Relaxed point defects in CaAu (Cmcm)

Each is one defect in a periodic cell, named by the atoms that it adds and removes. Nearby atoms may have rearranged, and its site needn't be the most stable one. Unless it was free, the lattice is the bulk crystal's, which may come from another functional.

One Ca vacancy (Au24Ca23), relaxed in r2SCAN:
47
Lattice="0 11.0371 0 -5.9845 -5.5186 -9.1608 -23.9381 0 -18.3217" pbc="T T T"
Au -25.948 0.887 -24.061
Ca -25.936 3.981 -24.044
Au -25.938 -0.902 -21.783
Ca -23.938 1.533 -21.79
Ca -25.934 7.061 -21.752
Au -23.938 4.616 -21.746
Au -19.963 -4.632 -19.453
Ca -19.951 -1.537 -19.469
Au -21.889 0.882 -19.494
Au -23.938 6.469 -19.494
Ca -21.978 3.951 -19.425
Ca -23.938 9.578 -19.431
Ca -17.954 -3.968 -17.177
Au -17.954 -0.879 -17.177
Ca -19.953 1.552 -17.177
Au -19.97 4.63 -17.177
Ca -21.941 7.119 -17.177
Au -21.935 10.201 -17.177
Ca -15.956 -1.537 -14.884
Au -17.954 0.882 -14.883
Au -14.018 0.882 -14.859
Ca -17.954 3.974 -14.896
Ca -13.929 3.951 -14.928
Au -15.944 6.405 -14.9
Au -13.969 -0.902 -12.57
Ca -15.957 1.542 -12.591
Ca -11.969 1.533 -12.563
Au -15.954 4.617 -12.622
Au -11.969 4.616 -12.607
Ca -13.965 7.061 -12.601
Au -8.033 -4.637 -10.333
Ca -7.944 -1.568 -10.264
Au -9.959 0.887 -10.292
Ca -9.972 3.981 -10.309
Au -11.969 6.401 -10.309
Ca -11.969 9.493 -10.297
Au -5.985 -0.714 -8.016
Ca -7.982 1.601 -8.016
Au -7.987 4.682 -8.016
Ca -9.97 7.071 -8.016
Au -9.952 10.149 -8.016
Ca -4.025 -1.568 -5.767
Ca -5.985 4.059 -5.761
Au -5.985 0.95 -5.698
Au -3.936 6.401 -5.698
Ca -3.988 1.542 -3.44
Au -3.984 4.617 -3.409

One Au vacancy (Au23Ca24), relaxed in r2SCAN:
47
Lattice="0 11.0371 0 -5.9845 -5.5186 -9.1608 -23.9381 0 -18.3217" pbc="T T T"
Ca -25.933 3.975 -24.051
Au -25.933 0.895 -24.043
Au -23.938 4.633 -21.752
Ca -25.939 7.056 -21.759
Au -25.927 -0.893 -21.748
Ca -23.938 1.55 -21.748
Au -19.948 -4.624 -19.471
Ca -19.949 -1.544 -19.463
Au -21.959 0.908 -19.459
Ca -21.926 3.995 -19.49
Au -23.938 6.381 -19.455
Ca -23.938 9.477 -19.454
Ca -17.954 -3.968 -17.177
Au -17.954 -0.888 -17.177
Ca -19.955 1.551 -17.177
Au -19.977 4.633 -17.177
Ca -21.98 7.041 -17.177
Au -21.932 10.123 -17.177
Ca -15.958 -1.544 -14.89
Au -17.954 0.894 -14.883
Au -13.948 0.908 -14.895
Ca -17.954 3.985 -14.887
Ca -13.981 3.995 -14.863
Au -15.959 6.413 -14.882
Au -13.958 -0.893 -12.605
Ca -15.953 1.537 -12.598
Ca -11.969 1.55 -12.605
Au -15.965 4.626 -12.587
Au -11.969 4.633 -12.602
Ca -13.969 7.056 -12.595
Au -7.964 -4.611 -10.298
Ca -7.997 -1.524 -10.329
Au -9.975 0.895 -10.31
Ca -9.974 3.975 -10.302
Au -11.969 6.412 -10.309
Ca -11.969 9.504 -10.306
Ca -5.985 -4.066 -8.016
Ca -7.943 1.523 -8.016
Au -7.991 4.604 -8.016
Ca -9.968 7.07 -8.016
Au -9.946 10.152 -8.016
Ca -3.972 -1.524 -5.702
Au -5.985 0.863 -5.737
Ca -5.985 3.958 -5.738
Au -4.005 6.426 -5.734
Ca -3.984 1.537 -3.434
Au -3.996 4.626 -3.444
